Relaxed point defects in Sr5La6Nb4O24 (I41/a)

Each is one defect in a periodic cell, named by the atoms that it adds and removes. Nearby atoms may have rearranged, and its site needn't be the most stable one. Unless it was free, the lattice is the bulk crystal's, which may come from another functional.

O in place of one Sr atom (La12Nb8O49Sr9, charge +2), loosely relaxed in r2SCAN:
78
Lattice="-11.6395 0 0 0 -11.6395 0 -5.8197 -5.8197 8.2363" pbc="T T T"
Nb -5.827 -11.636 0.037
Nb -5.833 -5.783 0.032
O -10.28 -1.402 0.02
Nb -11.626 -11.568 0.083
O -1.469 -4.613 0.319
O -1.423 -1.514 0.303
O -7.042 -10.091 0.453
O -4.617 -7.39 0.496
O -10.39 -4.421 0.522
La -3.385 -3.173 0.503
La -8.256 -2.579 0.581
O -4.518 -10.64 1.148
O -7.042 -6.601 1.37
O -6.737 -12.589 1.525
O -4.865 -4.83 1.515
Sr -8.976 -11.035 1.939
Sr -2.821 -6.237 1.912
La -11.657 -2.805 1.866
O -11.546 -11.524 2.002
O -11.954 -6.93 2.007
O -1.743 -8.628 2.077
O -12.093 -8.267 2.074
Sr -2.375 -11.42 2.216
O -8.777 -8.549 2.173
Sr -9.345 -6.053 2.165
La -5.939 -8.752 2.286
O -7.83 -3.921 2.581
O -3.838 -1.957 2.586
O -9.544 -13.338 2.727
O -13.548 -4.195 2.985
La -6.176 -5.367 3.542
La -5.549 -12.131 3.588
O -4.263 -7.409 3.594
O -10.378 -4.119 3.59
O -13.028 -13.322 3.706
O -7.213 -10.238 3.72
O -4.057 -10.178 3.737
Nb -8.763 -2.928 4.047
Nb -2.959 -14.534 4.115
Nb -8.757 -8.674 4.103
O -7.157 -7.451 4.147
O -9.965 -10.218 4.248
Nb -14.573 -8.706 4.34
O -13.254 -7.233 4.384
O -10.08 -7.258 4.495
O -4.489 -4.152 4.518
O -7.152 -13.417 4.57
O -13.109 -10.086 4.648
La -11.414 -12.076 4.695
La -11.979 -5.222 4.791
O -3.912 -13.32 5.372
O -7.918 -4.171 5.356
O -9.744 -13.579 5.529
O -13.675 -15.462 5.7
Sr -8.27 -11.419 5.868
La -11.55 -8.7 5.973
O -8.423 -8.863 6.123
O -15.074 -8.645 6.125
Sr -15.097 -5.947 6.062
O -5.696 -11.08 6.189
La -5.906 -14.729 6.335
Sr -5.978 -8.519 6.316
O -5.962 -5.963 6.266
Sr -14.698 -11.165 6.369
Sr -8.539 -6.313 6.399
O -10.716 -4.86 6.702
O -12.62 -12.582 6.784
O -10.408 -10.725 6.98
O -12.904 -6.733 7
La -9.32 -14.797 7.544
O -7.213 -13.059 7.625
La -14.106 -14.263 7.723
O -12.851 -10.021 7.756
O -10.448 -7.375 7.756
O -16.037 -16.019 7.892
Nb -5.854 -11.627 7.965
O -7.369 -16.156 8.111
O -15.983 -12.845 8.09

O in place of one Sr atom (La12Nb8O49Sr9, charge -2), loosely relaxed in r2SCAN:
78
Lattice="-11.6395 0 0 0 -11.6395 0 -5.8197 -5.8197 8.2363" pbc="T T T"
Nb -5.833 -5.834 0.031
O -10.447 -1.544 0.085
O -1.469 -4.496 0.266
O -7.054 -10.088 0.439
O -10.223 -4.393 0.447
La -8.342 -2.575 0.428
O -1.494 -1.462 0.358
O -4.647 -7.451 0.46
La -3.418 -3.214 0.545
O -4.633 -10.808 1.249
O -7.066 -6.712 1.314
O -6.855 -12.612 1.488
O -4.83 -4.942 1.566
Sr -2.71 -6.397 1.821
La -11.705 -2.878 1.826
Sr -8.946 -11.108 1.935
Sr -11.649 -8.75 1.947
O -11.521 -11.332 1.96
O -11.782 -6.221 1.979
Sr -2.404 -11.408 2.177
O -2.515 -8.866 2.172
La -5.803 -8.806 2.248
O -9.061 -8.603 2.197
Sr -9.299 -6.006 2.238
O -7.815 -3.931 2.636
O -3.826 -1.921 2.614
O -9.636 -13.362 2.755
O -13.713 -4.291 3.039
O -13.013 -13.342 3.48
La -5.581 -12.158 3.515
O -7.234 -10.249 3.632
La -6.059 -5.414 3.592
O -4.303 -7.393 3.687
O -10.393 -4.124 3.692
O -4.159 -10.262 3.962
O -7.135 -7.51 4.019
Nb -2.961 -14.542 4.113
Nb -14.541 -8.715 4.147
Nb -8.789 -2.951 4.065
Nb -8.697 -8.733 4.152
O -12.907 -7.611 4.216
O -9.957 -10.27 4.291
O -4.793 -3.761 4.356
O -10.044 -7.317 4.549
O -7.196 -13.362 4.59
La -11.442 -12.14 4.616
O -13.047 -10.297 4.591
La -12.096 -5.445 4.652
O -7.956 -4.136 5.437
O -13.054 -14.953 5.542
O -15.342 -13.38 5.53
O -9.717 -13.559 5.583
O -14.136 -4.312 5.767
Sr -8.208 -11.439 5.989
La -11.665 -8.803 5.988
O -8.275 -8.876 6.089
O -14.838 -8.717 6.09
Sr -5.701 -8.511 6.125
O -5.979 -5.971 6.241
La -5.848 -14.652 6.324
O -5.711 -11.192 6.309
Sr -14.746 -11.141 6.33
Sr -8.556 -6.363 6.432
O -10.768 -4.918 6.693
O -12.599 -12.549 6.772
O -12.852 -6.87 6.968
O -10.346 -10.712 7.082
La -9.272 -14.866 7.59
La -14.134 -14.279 7.69
O -7.222 -13.115 7.802
O -12.824 -10.047 7.825
O -10.426 -7.417 7.774
O -16.204 -15.874 8.05
O -7.391 -16.195 8.128
O -16.011 -12.963 8.165
Nb -5.818 -11.625 8.224
Nb -11.713 -5.857 8.189
Nb -5.793 -5.791 8.189

O in place of one Sr atom (La12Nb8O49Sr9, charge -4), loosely relaxed in r2SCAN:
78
Lattice="-11.6395 0 0 0 -11.6395 0 -5.8197 -5.8197 8.2363" pbc="T T T"
Nb -11.598 -5.778 0.079
Nb -5.802 -5.808 0.103
O -10.355 -1.494 0.13
O -1.459 -1.371 0.347
O -10.101 -4.453 0.429
O -7.075 -10.118 0.454
La -3.273 -3.197 0.54
La -8.293 -2.597 0.48
O -4.612 -7.417 0.575
O -7.15 -6.863 1.126
O -4.593 -10.721 1.226
O -6.817 -12.617 1.5
O -4.898 -4.927 1.623
O -11.447 -11.24 1.898
La -11.662 -2.79 1.905
Sr -8.908 -11.119 1.994
O -11.813 -6.157 2.005
Sr -11.685 -8.71 2.107
Sr -2.788 -6.356 2.088
Sr -2.339 -11.469 2.206
O -2.542 -8.896 2.207
La -5.928 -8.76 2.213
O -9.143 -8.659 2.235
Sr -9.188 -6.02 2.305
O -1.99 -3.962 2.5
O -3.746 -1.906 2.542
O -7.823 -3.884 2.662
O -9.673 -13.306 2.891
La -5.488 -12.354 3.538
O -12.932 -13.345 3.565
O -7.224 -10.099 3.723
O -10.374 -4.146 3.742
O -4.491 -7.665 3.779
O -7.43 -7.198 3.905
La -5.783 -5.364 3.919
O -3.985 -10.519 4.032
Nb -3.049 -3.15 4.075
Nb -8.764 -2.967 4.134
Nb -14.583 -8.843 4.186
Nb -8.71 -8.694 4.17
O -13.011 -7.609 4.213
O -3.431 -5.075 4.209
O -5.154 -3.187 4.269
O -9.993 -10.221 4.373
O -7.345 -13.209 4.581
O -12.978 -10.273 4.614
O -10.17 -7.348 4.605
La -11.393 -12.21 4.69
La -12.157 -5.416 4.722
O -13.317 -15.267 5.496
O -7.879 -4.076 5.502
O -15.214 -13.467 5.556
O -9.721 -13.616 5.711
Sr -8.19 -11.391 6.016
La -11.657 -8.805 5.978
O -14.854 -8.794 6.135
O -8.26 -8.796 6.102
O -6.004 -6.149 6.241
O -5.654 -11.542 6.291
Sr -14.693 -11.227 6.343
La -5.843 -14.304 6.449
Sr -5.706 -8.607 6.355
Sr -8.541 -6.316 6.392
O -10.736 -4.89 6.718
O -12.506 -12.55 6.753
O -12.817 -6.813 6.939
O -10.301 -10.722 7.146
La -14.039 -14.293 7.536
La -9.223 -14.831 7.706
O -16.058 -15.929 7.806
O -12.804 -10.06 7.844
O -10.393 -7.392 7.826
O -7.325 -12.985 7.938
O -7.212 -16.037 8.11
Nb -17.343 -17.349 8.151
O -16.065 -13.064 8.203
O -6.997 -10.078 8.196
Nb -11.649 -5.855 8.204

O in place of one Sr atom (La12Nb8O49Sr9, charge +1, atomic moments summing to 0.9 μB), loosely relaxed in r2SCAN:
78
Lattice="-11.6395 0 0 0 -11.6395 0 -5.8197 -5.8197 8.2363" pbc="T T T"
Nb -5.836 -5.78 0.03
O -10.272 -1.415 0.033
Nb -11.636 -11.568 0.055
Nb -5.819 -11.627 0.052
O -1.521 -4.663 0.279
O -1.42 -1.541 0.289
O -7.043 -10.086 0.458
O -4.616 -7.383 0.487
O -10.429 -4.425 0.54
La -3.369 -3.17 0.492
La -8.246 -2.564 0.588
O -4.517 -10.615 1.161
O -7.049 -6.607 1.362
O -6.715 -12.582 1.547
O -4.866 -4.818 1.498
Sr -8.986 -11.029 1.946
Sr -2.822 -6.226 1.93
La -11.642 -2.772 1.868
O -11.544 -11.562 1.992
O -11.977 -6.91 1.998
O -1.823 -8.611 2.078
O -12.146 -8.261 2.057
Sr -2.368 -11.391 2.209
O -8.776 -8.557 2.177
Sr -9.365 -6.058 2.167
La -5.946 -8.748 2.298
O -7.83 -3.935 2.582
O -3.829 -1.944 2.579
O -9.517 -13.338 2.726
O -13.535 -4.177 2.975
La -6.17 -5.387 3.533
La -5.537 -12.103 3.598
O -4.27 -7.409 3.601
O -10.375 -4.111 3.598
O -13.034 -13.305 3.723
O -7.194 -10.233 3.734
O -4.026 -10.192 3.766
Nb -8.755 -2.932 4.049
Nb -2.957 -14.531 4.099
Nb -8.753 -8.674 4.12
O -7.161 -7.447 4.141
O -9.947 -10.232 4.232
Nb -14.551 -8.683 4.326
O -13.258 -7.219 4.425
O -10.085 -7.258 4.499
O -4.48 -4.165 4.497
O -7.141 -13.422 4.568
La -11.411 -12.063 4.706
O -13.083 -10.076 4.661
La -11.983 -5.21 4.789
O -7.887 -4.182 5.34
O -3.934 -13.321 5.354
O -9.737 -13.586 5.53
O -13.679 -15.46 5.698
Sr -8.276 -11.421 5.874
La -11.572 -8.674 5.982
O -8.432 -8.866 6.125
O -15.063 -8.649 6.12
Sr -15.086 -5.948 6.074
O -5.693 -11.083 6.2
La -5.886 -14.74 6.327
Sr -5.972 -8.515 6.281
O -5.923 -5.989 6.259
Sr -14.698 -11.165 6.355
Sr -8.529 -6.315 6.4
O -10.712 -4.859 6.705
O -12.633 -12.587 6.786
O -10.438 -10.735 6.948
O -12.918 -6.744 7.062
La -9.304 -14.808 7.562
O -7.199 -13.093 7.586
La -14.116 -14.266 7.712
O -12.864 -10.021 7.765
O -10.439 -7.364 7.759
O -16.041 -16.013 7.906
Nb -5.866 -11.651 7.978
O -7.387 -16.202 8.103
O -15.962 -12.828 8.081

O in place of one Sr atom (La12Nb8O49Sr9, charge -3, atomic moments summing to 0.9 μB), loosely relaxed in r2SCAN:
78
Lattice="-11.6395 0 0 0 -11.6395 0 -5.8197 -5.8197 8.2363" pbc="T T T"
Nb -11.606 -5.771 0.082
Nb -5.815 -5.804 0.08
O -1.294 -4.325 0.107
O -10.373 -1.504 0.119
O -1.462 -1.423 0.343
O -7.072 -10.116 0.441
O -4.631 -7.434 0.512
O -10.155 -4.419 0.457
La -8.3 -2.565 0.495
La -3.326 -3.187 0.558
O -4.597 -10.721 1.212
O -7.123 -6.822 1.174
O -6.792 -12.612 1.517
O -4.847 -4.931 1.596
O -11.468 -11.313 1.919
Sr -2.74 -6.433 1.903
La -11.645 -2.748 1.874
Sr -8.905 -11.117 1.967
O -11.795 -6.23 2.002
Sr -2.362 -11.437 2.179
O -2.507 -8.887 2.211
Sr -11.638 -8.755 2.248
La -5.891 -8.791 2.202
O -9.081 -8.65 2.204
Sr -9.207 -6.018 2.318
O -3.758 -1.917 2.575
O -1.927 -4.085 2.714
O -7.762 -3.948 2.72
O -9.601 -13.354 2.801
O -12.986 -13.355 3.583
La -5.506 -12.288 3.56
O -7.204 -10.129 3.708
O -4.462 -7.591 3.72
O -10.381 -4.126 3.725
La -5.8 -5.404 3.816
O -7.416 -7.208 3.935
O -4.027 -10.441 4.004
O -3.184 -5.1 4.044
Nb -8.755 -2.977 4.116
Nb -14.582 -8.789 4.185
Nb -8.692 -8.713 4.16
O -12.988 -7.599 4.249
Nb -3.009 -3.019 4.155
O -9.996 -10.229 4.313
O -5.033 -3.351 4.401
O -7.289 -13.251 4.598
O -12.989 -10.257 4.608
O -10.157 -7.375 4.558
La -11.416 -12.17 4.693
La -12.205 -5.387 4.668
O -15.246 -13.351 5.535
O -7.931 -4.063 5.541
O -13.381 -15.231 5.587
O -9.734 -13.578 5.649
Sr -8.205 -11.416 6.015
La -11.654 -8.78 5.99
O -14.873 -8.752 6.122
O -8.254 -8.833 6.088
O -5.967 -6.119 6.221
O -5.678 -11.397 6.315
Sr -14.706 -11.162 6.366
Sr -5.725 -8.622 6.372
Sr -8.535 -6.334 6.38
La -5.878 -14.355 6.469
O -10.766 -4.908 6.688
O -12.537 -12.531 6.757
O -12.869 -6.839 6.996
O -10.327 -10.699 7.116
La -9.256 -14.854 7.63
La -14.062 -14.25 7.63
O -10.402 -7.402 7.792
O -16.079 -15.919 7.866
O -7.328 -13 7.888
O -12.817 -10.046 7.866
Nb -17.359 -17.358 8.145
O -7.269 -16.117 8.111
O -16.066 -13.036 8.166
Nb -11.668 -5.847 8.19

O in place of one La atom (La11Nb8O49Sr10, charge +1), loosely relaxed in r2SCAN:
78
Lattice="-11.6395 0 0 0 -11.6395 0 -5.8197 -5.8197 8.2363" pbc="T T T"
Nb -11.55 -11.594 0.009
O -4.491 -1.963 0.058
O -9.952 -1.1 0.114
Nb -5.9 -11.573 0.177
O -1.442 -4.45 0.163
O -10.254 -4.316 0.308
O -4.665 -7.424 0.44
O -1.237 -1.352 0.364
O -7.007 -10.091 0.511
La -8.275 -2.668 0.553
O -3.967 -2.728 1.039
O -7.155 -6.803 1.19
O -4.582 -10.864 1.43
O -5.05 -4.948 1.496
O -6.789 -12.639 1.577
Sr -2.795 -6.114 1.723
La -11.875 -3.069 1.814
O -11.494 -11.173 1.946
Sr -11.732 -8.662 1.93
O -11.711 -6.169 1.871
Sr -8.973 -11.148 1.962
O -2.63 -8.805 2.125
O -9.19 -8.569 2.12
Sr -2.319 -11.412 2.239
Sr -9.276 -5.97 2.215
O -3.909 -2.096 2.228
La -5.703 -8.652 2.33
O -7.831 -3.895 2.609
O -9.723 -13.329 2.895
O -13.527 -4.333 3.133
O -13.068 -13.395 3.512
O -7.27 -10.143 3.583
La -6.128 -5.307 3.645
O -10.364 -4.153 3.644
La -5.614 -11.975 3.67
O -4.203 -7.157 3.737
O -7.232 -7.364 3.87
O -4.356 -9.97 4.041
Nb -8.725 -8.73 4.068
Nb -14.499 -8.633 4.095
Nb -8.769 -2.922 4.109
O -12.931 -7.452 4.249
O -10.025 -10.201 4.258
Nb -14.4 -3.051 4.307
O -13.129 -10.215 4.48
O -7.224 -13.345 4.583
La -11.374 -12.219 4.643
O -10.056 -7.302 4.601
O -4.421 -4.077 4.619
La -11.783 -5.462 4.768
O -3.844 -13.144 4.911
O -7.846 -4.209 5.351
O -9.75 -13.702 5.647
O -13.517 -15.449 5.792
La -11.634 -8.915 5.934
O -8.205 -8.864 5.949
Sr -8.283 -11.378 6.063
Sr -5.735 -8.719 6.136
O -14.814 -8.549 6.072
Sr -15 -5.999 6.089
O -5.764 -11.249 6.188
Sr -14.781 -11.114 6.262
O -5.859 -6.15 6.255
La -5.844 -14.526 6.389
Sr -8.399 -6.464 6.461
O -12.754 -12.636 6.692
O -10.572 -10.993 6.75
O -10.502 -5.148 6.921
O -12.614 -6.874 7.035
La -9.172 -14.84 7.679
O -12.857 -10.075 7.707
O -15.995 -15.874 7.765
O -7.276 -13.057 7.8
La -14.143 -14.198 7.894
O -16.072 -12.982 7.885
O -7.138 -15.974 8.071
Nb -11.715 -11.664 8.176
Nb -5.864 -11.582 8.165

O in place of one La atom (La11Nb8O49Sr10, charge -1), loosely relaxed in r2SCAN:
78
Lattice="-11.6395 0 0 0 -11.6395 0 -5.8197 -5.8197 8.2363" pbc="T T T"
Nb -11.504 -11.633 0.02
Nb -5.854 -11.575 0.136
O -9.805 -0.965 0.101
O -1.516 -4.546 0.194
O -4.206 -1.406 0.195
O -10.273 -4.314 0.347
O -4.666 -7.454 0.376
O -1.118 -1.445 0.37
O -7.072 -10.108 0.469
La -8.271 -2.636 0.602
O -7.21 -6.866 1.091
O -4.216 -2.488 1.161
O -4.595 -10.54 1.279
O -6.741 -12.602 1.565
O -5.084 -5.099 1.558
Sr -2.81 -6.155 1.719
Sr -11.689 -8.668 1.773
La -11.953 -3.136 1.821
O -11.481 -11.179 1.948
O -11.723 -6.159 1.91
Sr -8.916 -11.119 1.997
Sr -2.395 -11.471 2.114
O -2.52 -8.774 2.127
O -9.179 -8.593 2.155
La -5.809 -8.628 2.207
Sr -9.275 -6.002 2.184
O -3.975 -1.917 2.505
O -7.834 -3.924 2.606
O -9.662 -13.367 2.818
O -13.593 -4.35 3.1
O -13.073 -13.396 3.532
O -7.152 -10.1 3.622
La -6.153 -5.317 3.65
O -10.366 -4.16 3.645
La -5.603 -12.016 3.671
O -4.275 -7.322 3.754
O -7.257 -7.351 3.88
O -4.114 -10.21 4.002
Nb -14.459 -8.699 4.066
Nb -8.741 -8.712 4.104
Nb -8.792 -2.931 4.105
Nb -14.473 -3.02 4.248
O -9.904 -10.286 4.274
O -12.964 -7.443 4.315
O -13.016 -10.193 4.546
O -7.241 -13.341 4.586
La -11.403 -12.181 4.646
O -10.079 -7.322 4.633
O -4.436 -4.144 4.603
La -11.824 -5.454 4.742
O -3.882 -13.268 5.184
O -7.842 -4.217 5.349
O -9.768 -13.699 5.613
O -13.541 -15.475 5.717
Sr -5.751 -8.703 5.869
La -11.635 -8.882 5.995
O -8.206 -8.876 5.974
Sr -14.975 -6.036 6.044
Sr -8.297 -11.368 6.101
O -14.854 -8.579 6.057
O -5.75 -11.224 6.208
Sr -14.754 -11.098 6.283
O -5.835 -6.193 6.265
La -5.873 -14.551 6.359
Sr -8.401 -6.498 6.548
O -12.749 -12.613 6.634
O -10.586 -10.962 6.767
O -10.551 -5.103 6.814
O -12.635 -6.863 7.029
La -9.19 -14.884 7.665
O -16.075 -15.814 7.763
La -14.14 -14.207 7.769
O -7.248 -13.114 7.799
O -12.865 -10.058 7.753
O -16.084 -12.986 8.003
O -7.199 -16.098 8.08
Nb -11.709 -11.655 8.21
Nb -5.856 -11.571 8.17

O in place of one La atom (La11Nb8O49Sr10, charge -3), loosely relaxed in r2SCAN:
78
Lattice="-11.6395 0 0 0 -11.6395 0 -5.8197 -5.8197 8.2363" pbc="T T T"
O -3.946 -1.051 0.03
Nb -5.629 -11.623 0.09
O -9.956 -1.146 0.145
O -1.575 -4.585 0.199
La -3.539 -3.25 0.219
La -8.1 -2.6 0.29
O -10.357 -4.324 0.379
O -1.167 -1.567 0.399
O -6.953 -10.045 0.533
O -4.62 -7.461 0.532
O -4.585 -10.579 1.371
O -7.013 -6.772 1.378
O -4.893 -4.841 1.447
O -6.664 -12.627 1.48
O -11.526 -11.186 1.908
Sr -8.845 -11.17 1.948
O -11.762 -6.295 1.901
La -11.68 -3.035 1.914
Sr -2.407 -11.574 2.015
Sr -2.752 -6.333 1.955
Sr -9.259 -6.011 2.099
O -2.494 -8.85 2.172
O -9.084 -8.661 2.157
Sr -11.631 -8.76 2.272
La -5.858 -8.718 2.339
O -7.855 -3.808 2.494
O -3.85 -2.057 2.586
O -9.782 -13.299 2.917
O -13.518 -4.249 2.992
La -6.16 -5.368 3.462
O -12.985 -13.344 3.63
La -5.492 -12.098 3.607
O -4.447 -7.281 3.714
O -10.311 -4.196 3.667
O -7.208 -10.187 3.773
Nb -8.774 -2.921 4.037
O -4.348 -10.063 4.053
Nb -8.843 -8.708 4.15
O -7.324 -7.406 4.055
Nb -2.901 -2.933 4.066
O -9.883 -10.365 4.168
Nb -14.433 -8.822 4.151
O -13.413 -7.147 4.199
O -10.118 -7.265 4.345
O -13.179 -10.272 4.397
O -7.17 -13.347 4.487
O -4.534 -4.131 4.491
La -11.387 -12.045 4.723
La -11.913 -5.501 4.775
O -7.742 -4.2 5.214
O -3.867 -13.317 5.308
O -9.65 -13.647 5.625
O -13.667 -15.542 5.651
Sr -15.173 -6.032 5.825
Sr -8.204 -11.481 5.912
Sr -5.829 -8.754 5.881
O -8.41 -8.848 6.119
O -14.911 -8.625 6.1
O -5.74 -11.271 6.248
La -5.854 -14.647 6.298
Sr -8.451 -6.292 6.291
O -5.917 -6.225 6.271
Sr -14.778 -11.179 6.355
O -12.607 -12.714 6.72
O -10.661 -4.854 6.732
O -10.362 -10.944 6.991
O -12.062 -7.425 6.997
O -13.062 -6.333 7.047
O -16.077 -15.92 7.73
La -9.193 -14.808 7.721
La -14.078 -14.376 7.694
O -7.204 -13.169 7.732
O -13.063 -10.384 7.924
O -7.297 -16.207 7.997
O -15.918 -12.869 8.055
Nb -11.669 -11.71 8.213
Nb -5.866 -11.673 8.201
Nb -17.376 -5.868 8.233

O in place of one La atom (La11Nb8O49Sr10, charge -5), relaxed in r2SCAN:
78
Lattice="-11.6395 0 0 0 -11.6395 0 -5.8197 -5.8197 8.2363" pbc="T T T"
O -3.71 -0.848 0.006
O -9.863 -1.051 0.146
Nb -5.636 -0.237 0.051
O -1.682 -4.68 0.175
La -3.673 -3.149 0.19
La -7.96 -2.557 0.227
O -10.458 -4.324 0.361
O -1.06 -1.57 0.4
O -4.637 -7.475 0.499
O -6.969 -10.005 0.552
O -7.049 -6.902 1.339
O -4.72 -10.742 1.512
O -4.938 -4.908 1.453
O -6.841 -12.491 1.606
O -11.525 -11.101 1.874
O -11.77 -6.336 1.875
Sr -2.77 -6.331 1.923
La -11.694 -3.048 1.934
Sr -2.419 -11.556 1.966
Sr -8.875 -11.132 1.952
Sr -9.258 -5.991 2.034
O -2.574 -8.882 2.154
O -9.171 -8.622 2.187
La -5.845 -8.773 2.294
Sr -11.679 -8.731 2.537
O -7.854 -3.785 2.503
O -3.888 -2.059 2.528
O -9.863 -13.271 2.971
O -13.542 -4.241 2.971
La -6.139 -5.375 3.482
O -13.019 -13.311 3.581
La -5.528 -12.071 3.555
O -4.419 -7.278 3.725
O -10.302 -4.204 3.662
O -7.261 -10.117 3.808
O -7.351 -7.354 4.043
Nb -8.77 -2.894 4.025
Nb -2.931 -2.91 4.031
O -4.395 -10.034 4.114
O -9.94 -10.323 4.195
Nb -14.49 -8.789 4.153
Nb -8.844 -8.692 4.162
O -13.365 -7.182 4.159
O -13.204 -10.242 4.379
O -10.152 -7.259 4.4
O -7.235 -13.291 4.487
O -4.518 -4.135 4.488
La -11.408 -12.058 4.738
La -11.927 -5.441 4.87
O -3.922 -13.272 5.218
O -7.706 -4.164 5.192
O -13.658 -15.433 5.602
O -9.68 -13.678 5.647
Sr -5.839 -8.742 5.886
Sr -15.082 -5.996 5.906
Sr -8.255 -11.467 5.953
O -8.404 -8.823 6.127
O -14.899 -8.611 6.111
O -5.792 -11.256 6.24
Sr -8.396 -6.248 6.224
La -5.841 -14.588 6.317
Sr -14.842 -11.194 6.326
O -5.866 -6.249 6.256
O -12.633 -12.724 6.677
O -10.619 -4.878 6.758
O -10.469 -10.968 6.947
O -12.916 -6.262 6.962
O -16.046 -15.899 7.656
La -9.223 -14.864 7.716
La -14.056 -14.389 7.727
O -7.254 -13.189 7.693
O -7.243 -16.186 7.935
O -15.963 -12.877 7.983
O -11.552 -8.098 8.011
O -13.264 -10.558 8.052
Nb -11.727 -11.726 8.214
Nb -5.925 -11.674 8.194
Nb -17.332 -5.842 8.224

O in place of one La atom (La11Nb8O49Sr10, charge -4, atomic moments summing to 0.9 μB), loosely relaxed in r2SCAN:
78
Lattice="-11.6395 0 0 0 -11.6395 0 -5.8197 -5.8197 8.2363" pbc="T T T"
La -3.721 -3.176 0.118
O -9.861 -1.048 0.132
O -3.734 -0.877 0.083
Nb -5.591 -0.135 0.11
O -1.702 -4.645 0.179
La -8.007 -2.566 0.258
O -10.465 -4.321 0.354
O -1.063 -1.551 0.39
O -6.921 -10.073 0.487
O -4.637 -7.465 0.52
O -7.06 -6.901 1.332
O -4.965 -4.862 1.427
O -6.755 -12.558 1.591
O -4.692 -10.724 1.568
O -11.512 -11.111 1.884
O -11.788 -6.33 1.873
Sr -2.775 -6.314 1.945
La -11.714 -3.041 1.921
Sr -2.396 -11.565 1.988
Sr -8.855 -11.157 1.965
Sr -9.273 -5.998 2.033
O -2.566 -8.867 2.173
O -9.125 -8.652 2.165
La -5.833 -8.751 2.315
Sr -11.666 -8.735 2.514
O -7.859 -3.796 2.506
O -3.872 -2.122 2.537
O -9.848 -13.28 2.955
O -13.49 -4.265 3.027
La -6.154 -5.366 3.487
O -13.012 -13.324 3.599
La -5.496 -12.072 3.598
O -4.434 -7.271 3.718
O -10.312 -4.2 3.65
O -7.242 -10.132 3.795
O -7.334 -7.372 4.05
Nb -8.772 -2.898 4.026
Nb -2.921 -2.929 4.042
O -4.4 -10.013 4.144
Nb -8.837 -8.692 4.146
O -9.921 -10.332 4.18
Nb -14.479 -8.797 4.163
O -13.372 -7.17 4.183
O -10.142 -7.256 4.349
O -13.199 -10.248 4.379
O -7.23 -13.302 4.48
O -4.523 -4.139 4.493
La -11.407 -12.053 4.737
La -11.918 -5.441 4.813
O -3.891 -13.285 5.239
O -7.724 -4.167 5.206
O -13.661 -15.501 5.644
O -9.682 -13.672 5.643
Sr -8.258 -11.465 5.938
Sr -5.841 -8.741 5.922
Sr -15.119 -6.008 5.877
O -8.43 -8.822 6.124
O -14.891 -8.6 6.124
O -5.799 -11.271 6.235
La -5.836 -14.597 6.328
Sr -14.839 -11.185 6.344
Sr -8.404 -6.258 6.265
O -5.881 -6.227 6.258
O -12.65 -12.726 6.686
O -10.628 -4.889 6.768
O -10.472 -10.969 6.947
O -12.963 -6.314 7.033
O -11.635 -7.93 7.631
O -16.044 -15.894 7.662
La -9.206 -14.821 7.72
La -14.079 -14.393 7.733
O -7.271 -13.176 7.688
O -7.253 -16.177 7.953
O -15.971 -12.863 7.997
O -13.235 -10.522 8.043
Nb -11.739 -11.742 8.211
Nb -5.94 -11.667 8.195
Nb -17.332 -5.833 8.23

O in place of one Nb atom (La12Nb7O49Sr10, charge +1), loosely relaxed in r2SCAN:
78
Lattice="-11.6395 0 0 0 -11.6395 0 -5.8197 -5.8197 8.2363" pbc="T T T"
Nb -11.642 -11.639 0.037
Nb -5.818 -0.049 0.011
O -5.369 -7.764 0.071
O -1.524 -4.539 0.127
O -10.066 -1.26 0.124
O -10.279 -4.208 0.412
La -8.173 -2.72 0.375
O -1.318 -1.49 0.401
La -3.559 -3.275 0.511
O -7.037 -10.2 0.599
O -4.583 -10.918 1.348
O -6.765 -1.138 1.44
O -4.455 -4.979 1.629
Sr -11.746 -8.762 1.799
Sr -8.919 -11.24 1.888
O -11.694 -6.221 1.907
O -11.492 -11.285 1.997
O -7.109 -7.018 1.988
Sr -2.519 -6.263 1.977
La -11.647 -2.85 1.954
O -2.792 -8.751 2.082
O -9.263 -8.709 2.147
Sr -2.364 -11.439 2.244
La -5.651 -8.936 2.332
Sr -9.347 -5.95 2.313
O -7.839 -3.81 2.618
O -3.821 -2.058 2.558
O -9.779 -13.239 3.023
O -13.421 -4.129 3.053
La -5.907 -5.215 3.198
La -5.479 -12.211 3.494
O -7.313 -7.249 3.465
O -7.292 -10.199 3.616
O -10.325 -4.067 3.724
O -13.043 -13.238 3.794
O -4.398 -7.374 3.856
O -4.161 -10.248 3.996
Nb -8.753 -8.787 4.047
Nb -8.744 -14.492 4.138
Nb -2.911 -8.705 4.105
Nb -14.547 -14.532 4.163
O -13.221 -7.213 4.194
O -13.027 -10.052 4.365
O -9.985 -10.16 4.517
O -10.015 -7.252 4.494
O -7.123 -13.358 4.555
O -4.468 -4.12 4.599
La -11.343 -12.05 4.746
La -11.98 -5.192 4.803
O -3.971 -13.264 5.252
O -8.016 -4.013 5.565
O -13.688 -15.45 5.744
O -9.606 -13.399 5.706
La -11.709 -8.479 5.772
O -8.015 -8.666 5.862
Sr -8.067 -11.38 5.96
Sr -15.118 -5.998 5.996
O -14.755 -8.678 6.11
Sr -14.761 -11.206 6.231
La -5.857 -14.664 6.298
O -5.664 -11.168 6.284
O -5.967 -6.101 6.318
Sr -8.518 -6.298 6.376
Sr -5.666 -8.669 6.457
O -12.705 -12.768 6.672
O -10.69 -16.433 6.806
O -12.903 -6.62 6.915
O -11.046 -10.333 7.003
La -9.218 -14.754 7.636
O -10.422 -7.364 7.64
O -12.271 -9.879 7.696
O -7.098 -13.144 7.826
O -16.107 -15.899 7.882
La -14.084 -14.361 7.899
O -12.16 -12.549 8.012
O -15.797 -12.753 8.084
O -7.275 -16.099 8.203
Nb -17.415 -11.606 8.212
